Relaxed structures from a DFT study of one added water molecule (whole or as two hydroxyls) in amorphous In-Ga-Zn oxide (In:Ga:Zn = 1:3:2)

They can include metastable forms and reference structures, such as a clean host or a free molecule. Learned potentials proposed many of the starting structures, and made any amorphous part.

A periodic cell (Ga36H2In12O97Zn24), relaxed in r2SCAN:
171
Lattice="12.8171 0 0 0 12.8171 0 0 0 12.8171" pbc="T T T"
O 12.755 0.445 0.046
Ga 3.311 10.231 0.138
O 12.529 10.78 0.437
O 2.853 11.987 0.391
O 4.942 9.425 0.535
O 11.479 6.372 0.632
Ga 12.779 5.089 0.7
Ga 2.872 5.056 0.758
O 6.337 6.988 0.756
Ga 9.706 0.548 0.936
Zn 4.481 7.549 0.936
O 12.539 3.228 0.987
O 5.978 12.22 1.017
Ga 4.337 2.693 1.21
Ga 9.405 9.045 1.203
In 0.371 9.077 1.399
Zn 6.286 10.326 1.534
Zn 7.717 3.388 1.62
O 2.446 9.464 1.612
O 8.29 1.334 1.699
O 8.999 7.273 1.688
Ga 12.529 12.179 1.7
O 4.291 4.483 1.771
O 1.401 5.398 1.776
O 8.148 10.094 2.023
Zn 2.707 0.062 2.077
Ga 6.633 0.71 2.1
O 11.049 9.043 2.1
O 6.029 2.492 2.311
Ga 7.275 6.994 2.332
O 10.79 12.619 2.259
O 3.464 1.724 2.519
O 0.77 0.611 2.62
Ga 0.108 2.342 2.59
O 3.868 6.945 2.636
In 10.957 6.909 2.611
O 8.844 4.314 2.903
O 0.454 7.713 2.944
O 11.696 5.03 3.003
O 5.065 10.436 3.131
O 6.56 5.495 3.177
Ga 3.256 10.125 3.222
O 0.128 10.919 3.168
O 11.203 2.183 3.336
Ga 2.254 7.378 3.405
Ga 4.657 5.413 3.456
Ga 10.469 3.834 3.578
Zn 0.663 5.103 3.718
O 2.737 11.812 3.714
O 6.103 0.409 3.846
O 7.281 8.173 3.81
O 1.017 3.224 3.869
Ga 8.193 9.796 3.885
Ga 10.79 0.47 4.026
In 11.466 9.721 4.115
Ga 5.745 2.245 4.304
In 2.795 2.412 4.419
Ga 7.795 4.768 4.434
O 2.69 8.875 4.397
O 4.46 3.696 4.516
O 2.24 5.894 4.504
O 10.563 7.678 4.524
O 9.711 10.689 4.484
Ga 5.567 11.564 4.492
Ga 0.989 12.13 4.493
O 7.25 3.08 5.021
O 7.189 10.881 4.953
O 9.341 0.681 5.093
O 4.849 6.224 5.195
O 12.126 12.754 5.165
O 9.99 4.109 5.327
Zn 6.341 7.386 5.349
O 1.826 0.897 5.41
O 7.823 6.042 5.75
O 12.775 5.668 5.824
O 4.691 1.444 5.883
Zn 11.971 7.406 5.925
O 12.495 9.231 5.873
Zn 9.262 7.261 5.973
Zn 1.716 9.278 5.993
O 4.694 11.245 6.06
In 8.646 11.811 6.136
In 8.979 2.418 6.192
O 1.44 11.183 6.179
Ga 1.737 5.958 6.273
In 3.154 12.512 6.455
In 4.617 4.787 6.603
O 8.759 9.043 6.675
Zn 12.673 1.055 6.754
H 7.782 8.864 6.757
O 2.532 4.408 6.94
In 11.297 4.606 6.957
O 2.134 7.604 7.029
O 6.311 8.347 7.079
O 7.646 1.071 7.208
O 11.297 2.393 7.231
Ga 5.858 1.744 7.277
O 10.684 6.717 7.349
Zn 12.322 10.611 7.3
Zn 5.625 10.169 7.378
O 5.887 3.568 7.627
O 10.225 11.206 7.617
O 7.34 11.107 7.842
O 9.201 3.672 7.903
O 1.316 1.695 8.022
Ga 1.552 3.494 8.293
O 4.592 6.282 8.301
O 12.521 12.4 8.319
Ga 3.321 7.737 8.45
Ga 8.835 10.107 8.4
O 12.814 4.486 8.471
O 3.03 12.258 8.526
O 3.992 9.481 8.586
In 6.548 7.075 8.657
O 12.257 9.104 8.723
Zn 7.43 3.89 8.754
Ga 10.943 7.833 8.833
O 5.588 0.983 8.907
Ga 10.406 2.625 8.895
Ga 1.342 0.119 9.114
Ga 10.773 12.136 9.216
In 7.677 0.492 9.318
O 9.245 8.556 9.342
O 9.913 0.95 9.399
O 7.745 5.635 9.507
Zn 4.014 0.673 9.815
O 2.652 3.746 9.762
O 2.531 6.862 9.871
Ga 3.337 10.713 9.884
O 8.947 11.405 9.899
Zn 3.831 5.3 10.006
O 7.629 2.535 10.17
Zn 9.54 5.571 10.182
O 11.211 6.607 10.203
Zn 0.233 9.818 10.33
O 1.544 11.265 10.334
O 10.452 3.817 10.369
Zn 12.385 4.721 10.35
O 6.391 7.71 10.624
O 11.617 11.21 10.586
O 2.26 1.027 10.664
O 4.555 11.857 10.876
O 0.164 2.817 11.014
O 5.273 4.682 11.063
Zn 8.39 8.44 11.104
Ga 2.016 2.823 11.224
O 3.409 9.435 11.287
O 7.158 0.076 11.366
Zn 6.147 2.977 11.394
Ga 1.743 7.051 11.506
Zn 5.477 9.141 11.479
Zn 8.998 2.94 11.55
Ga 8.169 11.402 11.581
O 0.69 5.481 11.785
In 6.759 5.86 11.845
O 8.806 6.592 11.831
Zn 11.49 7.494 11.907
O 0.503 8.428 11.91
O 7.347 9.852 11.96
Zn 1.452 12.471 11.955
Ga 11.013 10.79 12.207
Ga 5.473 12.803 12.162
O 10.179 9.086 12.301
Ga 12.072 2.076 12.398
O 5.071 1.776 12.502
O 10.256 1.856 12.568
O 7.613 3.935 12.593
O 3.173 6.605 12.607
O 2.796 3.331 12.803
H 9.113 6.57 12.764
O 9.563 11.791 12.764

A periodic cell (Ga36H2In12O97Zn24), relaxed in HSE06:
171
Lattice="12.8171 0 0 0 12.8171 0 0 0 12.8171" pbc="T T T"
O 12.74 0.429 0.037
Ga 3.317 10.231 0.133
O 2.836 11.973 0.378
O 4.941 9.418 0.532
O 12.503 10.773 0.458
O 11.469 6.353 0.639
Ga 12.771 5.078 0.7
Ga 2.865 5.049 0.765
O 6.334 6.982 0.773
Ga 9.695 0.547 0.937
Zn 4.476 7.546 0.95
O 12.527 3.221 0.989
O 5.974 12.232 1.004
Ga 4.34 2.691 1.2
Ga 9.414 9.022 1.216
In 0.381 9.086 1.402
Zn 6.279 10.341 1.528
Zn 7.713 3.378 1.63
O 2.448 9.466 1.602
O 8.275 1.323 1.693
O 9.004 7.258 1.703
Ga 12.509 12.177 1.708
O 4.28 4.471 1.775
O 1.391 5.367 1.775
O 8.145 10.066 2.012
Zn 2.684 0.052 2.06
Ga 6.616 0.717 2.096
O 11.057 9.024 2.108
O 6.021 2.49 2.319
Ga 7.28 6.988 2.342
O 10.777 12.632 2.267
O 3.452 1.715 2.479
O 0.755 0.613 2.604
Ga 0.093 2.339 2.588
O 3.862 6.92 2.644
In 10.967 6.902 2.611
O 8.844 4.297 2.918
O 0.475 7.709 2.914
O 11.69 5.034 3.021
O 5.06 10.44 3.125
O 6.56 5.484 3.173
Ga 3.256 10.119 3.213
O 0.104 10.927 3.181
O 11.195 2.187 3.337
Ga 2.258 7.373 3.412
Ga 4.663 5.393 3.455
Ga 10.469 3.837 3.591
Zn 0.668 5.09 3.719
O 2.717 11.795 3.682
O 6.078 0.406 3.831
O 7.274 8.168 3.809
O 1.016 3.212 3.858
Ga 8.183 9.786 3.871
Ga 10.797 0.484 4.035
In 11.464 9.708 4.113
Ga 5.747 2.228 4.332
In 2.791 2.395 4.36
Ga 7.784 4.75 4.427
O 2.694 8.873 4.388
O 4.446 3.664 4.517
O 2.224 5.904 4.518
O 10.584 7.669 4.518
O 9.708 10.652 4.486
Ga 5.568 11.561 4.482
Ga 0.997 12.13 4.499
O 7.201 10.902 4.916
O 7.259 3.065 5.026
O 9.364 0.665 5.13
O 4.865 6.181 5.195
O 12.148 12.79 5.161
O 10.014 4.078 5.343
O 1.887 0.887 5.379
Zn 6.352 7.357 5.358
O 7.847 6.029 5.72
O 12.774 5.666 5.846
O 4.739 1.424 5.908
Zn 11.973 7.408 5.934
O 12.5 9.235 5.862
Zn 9.278 7.249 5.969
Zn 1.72 9.285 5.982
O 4.69 11.231 6.04
In 8.661 11.778 6.121
In 8.985 2.413 6.204
O 1.454 11.193 6.173
Ga 1.73 5.965 6.284
In 3.172 12.51 6.449
In 4.596 4.775 6.609
O 8.767 9.019 6.681
Zn 12.643 1.052 6.779
H 7.797 8.838 6.775
O 2.529 4.43 6.963
In 11.302 4.603 6.96
O 2.127 7.609 7.037
O 6.322 8.321 7.088
O 7.663 1.102 7.251
Ga 5.878 1.758 7.303
O 11.295 2.403 7.253
Zn 5.633 10.149 7.349
Zn 12.31 10.599 7.308
O 10.693 6.717 7.357
O 5.888 3.587 7.619
O 10.233 11.206 7.617
O 7.357 11.079 7.782
O 9.211 3.675 7.9
O 1.312 1.696 8.005
Ga 1.544 3.493 8.291
O 4.572 6.289 8.301
O 12.52 12.4 8.333
Ga 8.838 10.116 8.39
O 12.805 4.474 8.474
Ga 3.304 7.742 8.46
O 3.038 12.272 8.513
O 3.987 9.481 8.588
Zn 7.443 3.914 8.741
In 6.508 7.072 8.677
O 12.269 9.095 8.718
Ga 10.945 7.842 8.834
O 5.61 1.032 8.945
Ga 10.404 2.638 8.905
Ga 1.349 0.124 9.099
Ga 10.768 12.14 9.22
In 7.704 0.56 9.346
O 9.935 0.964 9.417
O 9.27 8.592 9.351
O 7.755 5.665 9.469
Zn 4.015 0.675 9.803
O 2.639 3.746 9.762
O 2.531 6.876 9.89
Ga 3.342 10.724 9.88
O 8.923 11.444 9.87
Zn 3.822 5.297 10.004
O 7.652 2.575 10.18
Zn 9.534 5.589 10.173
O 11.203 6.625 10.206
Zn 0.232 9.826 10.326
O 1.548 11.27 10.313
O 10.448 3.835 10.37
Zn 12.377 4.72 10.351
O 2.246 1.034 10.648
O 6.39 7.706 10.633
O 11.588 11.185 10.585
O 4.555 11.877 10.874
O 0.157 2.819 11.032
O 5.293 4.71 11.051
Zn 8.388 8.445 11.096
Ga 2.006 2.824 11.221
O 3.426 9.457 11.281
O 7.167 0.096 11.365
Zn 6.158 3.003 11.396
Ga 1.735 7.045 11.52
Zn 5.482 9.158 11.472
Zn 9.011 2.974 11.574
Ga 8.173 11.42 11.56
O 0.671 5.49 11.79
O 8.789 6.596 11.833
In 6.753 5.873 11.868
Zn 11.497 7.485 11.92
O 0.504 8.427 11.923
O 7.343 9.876 11.915
Zn 1.451 12.478 11.941
Ga 5.485 0.003 12.15
Ga 11.003 10.782 12.215
O 10.172 9.083 12.318
Ga 12.067 2.064 12.405
O 5.082 1.79 12.496
O 10.254 1.857 12.581
O 7.614 3.956 12.608
O 3.156 6.601 12.626
O 2.801 3.338 12.785
H 9.106 6.572 12.757
O 9.559 11.799 12.751

A periodic cell (Ga36H2In12O97Zn24), relaxed in r2SCAN:
171
Lattice="12.8171 0 0 0 12.8171 0 0 0 12.8171" pbc="T T T"
O 12.699 0.392 0.009
Ga 3.209 10.159 0.111
O 2.829 11.942 0.381
O 4.869 9.398 0.51
O 12.479 10.697 0.484
Ga 2.855 5.054 0.733
Ga 12.788 5.148 0.701
O 11.752 6.701 0.697
O 6.348 7.021 0.735
Ga 9.719 0.566 0.941
O 12.57 3.266 0.915
Zn 4.473 7.509 0.877
O 5.932 12.22 1.011
Ga 4.317 2.69 1.212
In 0.244 8.777 1.152
Ga 9.344 9.037 1.229
Zn 6.204 10.317 1.497
Zn 7.726 3.34 1.616
O 2.319 9.412 1.576
O 8.281 1.318 1.709
Ga 12.509 12.109 1.72
O 4.233 4.47 1.795
O 1.411 5.476 1.769
O 8.981 7.283 1.778
O 8.088 10.131 2.002
Zn 2.675 0.046 2.055
Ga 6.615 0.699 2.082
O 10.98 9.062 2.138
O 6.012 2.484 2.297
Ga 7.241 6.983 2.324
O 10.764 12.596 2.283
O 3.44 1.71 2.507
Ga 0.099 2.355 2.509
O 0.745 0.626 2.553
O 3.85 6.973 2.598
In 10.907 6.923 2.655
O 8.817 4.294 2.919
O 11.678 5.024 2.863
O 0.393 7.763 2.988
O 6.481 5.485 3.136
O 4.991 10.412 3.094
O 11.18 2.211 3.234
Ga 3.165 10.109 3.154
Ga 2.21 7.395 3.338
O 0.062 11.001 3.27
Ga 4.564 5.43 3.457
Ga 10.47 3.86 3.558
Zn 0.629 5.131 3.693
O 2.702 11.802 3.699
O 6.036 0.39 3.811
O 0.966 3.242 3.82
O 7.19 8.177 3.788
Ga 8.087 9.796 3.83
Ga 10.839 0.542 4.01
In 11.5 9.666 4.096
Ga 5.693 2.202 4.291
In 2.741 2.437 4.376
Ga 7.671 4.713 4.356
O 2.281 5.872 4.42
O 2.674 8.863 4.371
Ga 5.49 11.541 4.444
O 4.439 3.661 4.522
Ga 0.97 12.147 4.522
O 10.592 7.557 4.598
O 9.624 10.342 4.745
O 7.17 10.961 4.881
O 9.351 0.689 5.047
O 7.224 3.022 4.991
O 12.133 0.036 5.193
O 4.822 6.199 5.202
O 10.106 4.093 5.335
Zn 6.325 7.342 5.318
O 1.837 0.912 5.4
O 7.766 5.939 5.699
O 0.024 5.668 5.758
O 4.705 1.38 5.899
O 12.498 9.237 5.882
H 9.229 9.389 5.903
Zn 9.346 6.893 5.978
Zn 12.03 7.406 5.974
Zn 1.72 9.292 5.959
O 4.668 11.208 6.036
In 8.974 2.435 6.146
Ga 1.814 5.951 6.201
O 1.433 11.2 6.202
In 8.536 11.932 6.165
In 3.167 12.526 6.451
In 4.644 4.744 6.602
H 7.848 8.736 6.725
O 8.894 8.794 6.659
Zn 12.732 1.087 6.774
O 2.561 4.387 6.895
In 11.452 4.564 6.936
O 2.134 7.597 6.984
O 6.467 8.358 7.001
O 7.684 0.998 7.202
Ga 5.881 1.675 7.273
O 11.38 2.422 7.276
Zn 5.603 10.109 7.321
Zn 12.378 10.617 7.322
O 10.762 6.645 7.385
O 5.888 3.498 7.601
O 10.195 11.237 7.629
O 7.365 10.955 7.73
O 9.162 3.573 7.876
O 1.389 1.7 8.027
Ga 1.631 3.505 8.303
O 4.581 6.289 8.252
O 12.539 12.424 8.327
Ga 3.291 7.722 8.427
O 0.101 4.525 8.47
O 4.003 9.46 8.543
Ga 8.853 10.2 8.51
O 3.063 12.265 8.521
In 6.492 7.105 8.63
Zn 7.404 3.887 8.723
O 12.312 9.106 8.698
Ga 10.993 7.848 8.848
O 5.646 0.966 8.927
Ga 10.423 2.637 8.885
Ga 1.371 0.126 9.129
O 7.788 5.676 9.208
Ga 10.816 12.165 9.213
O 9.307 8.629 9.329
In 7.729 0.607 9.413
O 9.962 0.972 9.44
Zn 4.041 0.692 9.812
O 2.731 3.745 9.774
O 2.532 6.822 9.838
Ga 3.345 10.731 9.849
O 8.862 11.505 9.911
Zn 9.506 5.606 10
Zn 3.886 5.333 10.066
O 7.652 2.606 10.199
O 11.245 6.597 10.188
O 10.455 3.863 10.318
Zn 12.378 4.752 10.327
O 1.537 11.283 10.308
Zn 0.245 9.78 10.364
O 6.369 7.726 10.589
O 11.562 11.137 10.564
O 2.285 1.032 10.672
O 4.567 11.873 10.853
O 0.164 2.791 10.96
O 5.41 4.761 11.029
Zn 8.318 8.438 11.058
Ga 2.013 2.831 11.21
O 3.421 9.449 11.225
O 7.158 0.145 11.436
Zn 6.167 3.026 11.445
Zn 5.441 9.163 11.445
Ga 1.711 7.023 11.459
Zn 9.051 3.023 11.56
O 8.879 6.625 11.626
Ga 8.129 11.437 11.623
O 0.699 5.435 11.782
In 6.92 5.903 11.879
O 0.663 8.491 11.856
O 7.288 9.883 11.916
Zn 10.744 7.191 11.988
Zn 1.443 12.466 11.952
Ga 5.443 0.002 12.16
Ga 10.992 10.774 12.219
O 10.074 9.119 12.335
Ga 12.086 2.06 12.362
O 5.058 1.803 12.494
O 3.183 6.558 12.534
O 10.266 1.897 12.591
O 7.65 3.944 12.62
O 2.782 3.327 12.799
O 9.56 11.823 12.753

A periodic cell (Ga36H2In12O97Zn24), relaxed in HSE06:
171
Lattice="12.8171 0 0 0 12.8171 0 0 0 12.8171" pbc="T T T"
O 12.685 0.385 0.001
Ga 3.222 10.167 0.106
O 2.809 11.934 0.37
O 4.874 9.398 0.507
O 12.452 10.696 0.504
Ga 2.85 5.046 0.741
Ga 12.785 5.138 0.689
O 11.718 6.655 0.697
O 6.346 7.03 0.762
Ga 9.706 0.564 0.935
O 12.546 3.264 0.918
Zn 4.464 7.517 0.896
O 5.935 12.229 0.994
Ga 4.321 2.687 1.202
In 0.262 8.798 1.157
Ga 9.353 9.021 1.249
Zn 6.197 10.332 1.499
Zn 7.731 3.325 1.626
O 2.332 9.419 1.569
O 8.267 1.305 1.701
Ga 12.486 12.113 1.729
O 4.228 4.459 1.796
O 1.401 5.436 1.765
O 8.985 7.277 1.805
Zn 2.646 0.039 2.042
O 8.086 10.108 2.004
Ga 6.598 0.705 2.077
O 10.989 9.047 2.15
O 6.005 2.482 2.301
Ga 7.243 6.99 2.346
O 10.75 12.616 2.288
O 0.725 0.632 2.537
O 3.429 1.699 2.47
Ga 0.08 2.358 2.508
O 3.845 6.951 2.606
In 10.925 6.918 2.655
O 8.82 4.269 2.938
O 11.673 5.028 2.904
O 0.42 7.751 2.947
O 6.484 5.479 3.126
Ga 3.166 10.107 3.149
O 4.986 10.423 3.094
O 11.174 2.219 3.248
Ga 2.218 7.391 3.348
O 0.019 11.017 3.292
Ga 4.573 5.411 3.453
Ga 10.471 3.864 3.586
Zn 0.641 5.118 3.692
O 2.671 11.786 3.673
O 6.003 0.391 3.792
O 0.969 3.229 3.81
O 7.17 8.187 3.795
Ga 8.074 9.798 3.833
Ga 10.844 0.553 4.018
In 11.477 9.665 4.105
Ga 5.687 2.188 4.309
In 2.735 2.411 4.323
Ga 7.661 4.7 4.345
O 2.274 5.881 4.435
O 2.676 8.864 4.364
Ga 5.489 11.546 4.442
O 4.419 3.627 4.52
Ga 0.969 12.143 4.532
O 10.608 7.555 4.592
O 9.609 10.324 4.752
O 7.18 11.001 4.853
O 7.22 3.014 4.99
O 9.372 0.684 5.079
O 12.151 0.074 5.194
O 4.844 6.152 5.198
Zn 6.333 7.32 5.332
O 1.883 0.899 5.377
O 10.125 4.064 5.364
O 7.79 5.935 5.657
O 0.033 5.668 5.771
O 4.74 1.353 5.917
O 12.5 9.241 5.87
H 9.211 9.366 5.909
Zn 9.363 6.877 5.986
Zn 12.031 7.407 5.974
Zn 1.721 9.296 5.951
O 4.662 11.199 6.024
In 8.953 2.43 6.143
Ga 1.815 5.955 6.212
O 1.439 11.206 6.203
In 8.535 11.928 6.168
In 3.177 12.522 6.448
In 4.629 4.726 6.604
H 7.856 8.717 6.737
O 8.888 8.768 6.656
Zn 12.717 1.092 6.797
O 2.566 4.406 6.915
In 11.481 4.563 6.938
O 2.134 7.601 6.991
O 6.457 8.338 7.012
O 7.687 0.983 7.215
Ga 5.893 1.674 7.29
O 11.415 2.456 7.319
Zn 5.602 10.092 7.305
Zn 12.373 10.61 7.329
O 10.781 6.641 7.391
O 5.885 3.5 7.59
O 10.205 11.241 7.634
O 7.383 10.924 7.693
O 9.14 3.516 7.874
O 1.398 1.705 8.018
O 4.568 6.29 8.248
Ga 1.634 3.507 8.306
O 12.542 12.428 8.342
Ga 3.284 7.726 8.435
O 0.12 4.541 8.473
O 3.997 9.462 8.549
Ga 8.862 10.215 8.511
O 3.069 12.275 8.512
In 6.463 7.099 8.643
Zn 7.404 3.912 8.717
O 12.323 9.101 8.7
Ga 10.418 2.64 8.891
Ga 11 7.853 8.851
O 5.665 1.002 8.956
O 7.85 5.722 9.042
Ga 1.379 0.133 9.119
Ga 10.819 12.167 9.221
O 9.331 8.657 9.332
In 7.749 0.652 9.426
O 9.976 0.975 9.451
Zn 4.041 0.695 9.802
O 2.732 3.743 9.777
Ga 3.349 10.741 9.848
O 2.547 6.84 9.861
O 8.851 11.531 9.892
Zn 9.491 5.622 9.97
Zn 3.891 5.33 10.057
O 7.666 2.637 10.206
O 11.231 6.609 10.193
O 10.447 3.88 10.305
Zn 12.37 4.764 10.321
O 1.543 11.286 10.292
Zn 0.248 9.784 10.367
O 6.369 7.708 10.595
O 11.544 11.121 10.571
O 2.269 1.039 10.66
O 4.562 11.896 10.855
O 0.158 2.8 10.979
O 5.457 4.79 10.991
Zn 8.312 8.434 11.037
Ga 2.004 2.835 11.208
O 3.438 9.47 11.224
O 7.169 0.155 11.428
Zn 6.18 3.048 11.447
Zn 5.449 9.166 11.44
Ga 1.715 7.021 11.474
Zn 9.061 3.054 11.572
O 8.848 6.613 11.603
Ga 8.133 11.446 11.603
O 0.696 5.444 11.781
In 6.909 5.914 11.932
O 0.675 8.493 11.877
O 7.288 9.897 11.869
Zn 1.439 12.473 11.939
Zn 10.713 7.173 11.998
Ga 5.459 0.019 12.146
Ga 10.979 10.763 12.226
Ga 12.079 2.053 12.367
O 10.062 9.111 12.354
O 5.072 1.816 12.488
O 10.26 1.895 12.593
O 7.652 3.961 12.638
O 3.177 6.553 12.555
O 9.553 11.823 12.746
O 2.792 3.334 12.783

A periodic cell (Ga36In12O96Zn24), relaxed in r2SCAN:
168
Lattice="12.8171 0 0 0 12.8171 0 0 0 12.8171" pbc="T T T"
O 12.721 0.404 0.022
O 2.774 3.333 0.01
Ga 3.224 10.175 0.13
O 2.846 11.962 0.408
O 4.882 9.41 0.52
O 12.467 10.715 0.5
Ga 2.856 5.067 0.746
Ga 12.79 5.162 0.703
O 11.75 6.71 0.702
O 6.362 7.032 0.734
O 12.555 3.284 0.948
Zn 4.489 7.515 0.882
Ga 9.721 0.586 0.954
O 5.961 12.21 1.021
Ga 4.311 2.701 1.247
In 0.241 8.798 1.163
Ga 9.337 9.031 1.234
Zn 6.212 10.306 1.542
Zn 7.728 3.349 1.628
O 2.311 9.432 1.586
O 8.283 1.335 1.72
Ga 12.519 12.137 1.729
O 4.212 4.48 1.829
O 1.406 5.483 1.78
O 8.994 7.269 1.771
O 8.087 10.096 2.042
Zn 2.673 0.072 2.083
Ga 6.619 0.703 2.092
O 10.973 9.074 2.161
O 6.011 2.489 2.313
Ga 7.252 6.98 2.325
O 10.781 12.644 2.295
O 0.742 0.658 2.575
O 3.446 1.725 2.559
Ga 0.09 2.385 2.551
O 3.845 6.997 2.6
In 10.917 6.947 2.665
O 11.672 5.047 2.903
O 8.798 4.289 2.965
O 0.384 7.766 2.992
O 6.455 5.483 3.112
O 4.973 10.41 3.104
Ga 3.149 10.126 3.169
O 11.182 2.254 3.312
Ga 2.205 7.414 3.337
O 0.069 11.021 3.272
Ga 4.541 5.456 3.48
Ga 10.457 3.901 3.61
Zn 0.638 5.153 3.698
O 2.696 11.819 3.723
O 6.028 0.382 3.814
O 7.235 8.137 3.815
O 0.964 3.265 3.864
Ga 8.135 9.753 3.893
Ga 10.838 0.56 4.033
In 11.479 9.724 4.112
Ga 5.665 2.183 4.299
Ga 7.579 4.685 4.347
In 2.736 2.456 4.428
O 2.299 5.887 4.422
O 2.654 8.877 4.378
Ga 5.501 11.53 4.451
Ga 0.967 12.155 4.542
O 4.443 3.67 4.55
O 10.524 7.54 4.624
O 9.645 10.423 4.736
O 7.17 10.942 4.872
O 7.206 2.993 5
O 9.358 0.712 5.076
O 12.128 0.034 5.215
O 4.844 6.22 5.211
O 1.826 0.918 5.437
O 10.097 4.21 5.391
Zn 6.357 7.381 5.373
O 7.699 5.866 5.739
O 0.045 5.712 5.776
Zn 9.406 6.545 5.845
O 4.694 1.368 5.91
O 12.497 9.249 5.872
Zn 12.005 7.433 5.96
Zn 1.726 9.295 5.984
O 4.677 11.196 6.044
In 8.604 11.865 6.124
In 8.951 2.449 6.167
Ga 1.843 5.976 6.207
O 1.431 11.2 6.218
In 3.177 12.511 6.457
In 4.668 4.774 6.622
Zn 12.754 1.105 6.78
O 2.574 4.401 6.898
In 11.524 4.57 6.957
O 2.165 7.611 7
O 6.493 8.346 7.026
O 7.687 1.001 7.222
Ga 5.887 1.666 7.274
O 11.388 2.447 7.277
Zn 5.658 10.067 7.269
Zn 12.372 10.62 7.325
O 10.713 6.663 7.353
O 5.884 3.49 7.609
O 7.407 10.949 7.68
O 10.214 11.205 7.667
O 9.139 3.572 7.898
O 1.387 1.726 8.054
Ga 1.665 3.525 8.321
O 4.61 6.286 8.284
O 12.552 12.439 8.332
Ga 3.33 7.73 8.445
O 0.136 4.552 8.495
O 3.064 12.276 8.531
In 6.552 7.125 8.622
O 4.01 9.472 8.558
Ga 8.821 10.272 8.585
Zn 7.38 3.876 8.75
O 12.301 9.111 8.701
Ga 10.978 7.858 8.82
O 5.648 0.972 8.936
Ga 10.419 2.648 8.887
Ga 1.381 0.142 9.141
O 9.235 8.604 9.186
Ga 10.847 12.185 9.216
O 7.747 5.644 9.313
In 7.728 0.632 9.427
O 9.974 0.979 9.44
Zn 4.049 0.695 9.822
O 2.753 3.757 9.796
O 2.548 6.835 9.851
Ga 3.348 10.731 9.857
Zn 9.507 5.605 10.011
O 8.844 11.54 9.954
Zn 3.912 5.35 10.08
O 7.654 2.612 10.235
O 11.232 6.619 10.165
O 10.47 3.871 10.322
Zn 12.385 4.752 10.345
O 1.537 11.293 10.319
Zn 0.242 9.789 10.37
O 6.373 7.735 10.591
O 11.549 11.137 10.572
O 2.295 1.042 10.686
O 4.559 11.88 10.873
O 0.178 2.807 10.988
Zn 8.316 8.447 11.035
O 5.388 4.758 11.104
Ga 2.03 2.84 11.227
O 3.416 9.459 11.246
O 7.141 0.168 11.455
Zn 6.172 3.031 11.491
Ga 1.719 7.043 11.466
Zn 5.442 9.165 11.453
Zn 9.063 3.036 11.577
O 8.895 6.659 11.623
Ga 8.106 11.465 11.668
O 0.697 5.456 11.788
In 6.932 5.916 11.862
O 0.649 8.499 11.862
O 7.298 9.887 11.901
Zn 10.761 7.208 11.983
Zn 1.468 12.476 11.964
Ga 5.427 0.007 12.187
Ga 10.984 10.791 12.233
O 10.073 9.133 12.336
Ga 12.103 2.072 12.388
O 5.051 1.808 12.533
O 10.28 1.903 12.597
O 7.673 3.963 12.637
O 3.176 6.575 12.555
O 9.553 11.837 12.779
